Relaxed crystal structures

Ag2CdSiTe2Se2 (P1), relaxed in r2SCAN:
{"group": "P1", "cell": {"a": 6.23, "b": 6.203, "c": 7.328, "alpha": 113.84, "beta": 115.57, "gamma": 90.04}, "sites": [["Ag", "1a", 0.025, 0, 0], ["Ag", "1a", 0.2879, 0.7096, 0.4997], ["Cd", "1a", 0.7856, 0.27, 0.4998], ["Si", "1a", 0.5032, 0.4981, -0.0007], ["Te", "1a", 0.8776, 0.8362, 0.2428], ["Te", "1a", 0.62, 0.149, 0.7552], ["Se", "1a", 0.4084, 0.3781, 0.2191], ["Se", "1a", 0.1864, 0.6193, 0.7805]]}

Ag2CdSiTe3S (Cm), relaxed in r2SCAN:
{"group": "Cm", "cell": {"a": 8.565, "b": 8.751, "c": 7.449, "beta": 123.96}, "sites": [["Ag", "4b", 0, 0.2225, 0], ["Cd", "2a", 0.4963, 0, 0.4675], ["Si", "2a", 0.0144, 0, 0.4634], ["Te", "2a", 0.6557, 0, 0.2135], ["Te", "4b", 0.1161, 0.2269, 0.7154], ["S", "2a", 0.1209, 0, 0.2618]]}

Cu2CdSiTeS3 (Pmn21), relaxed in r2SCAN:
{"group": "Pmn2_1", "cell": {"a": 7.879, "b": 6.532, "c": 6.548}, "sites": [["Cu", "4b", 0.2741, 0.3385, 0], ["Cd", "2a", 0, 0.8143, 0.9882], ["Si", "2a", 0, 0.1709, 0.4517], ["Te", "2a", 0, 0.2095, 0.8318], ["S", "2a", 0, 0.8492, 0.3788], ["S", "4b", 0.2193, 0.3401, 0.3448]]}
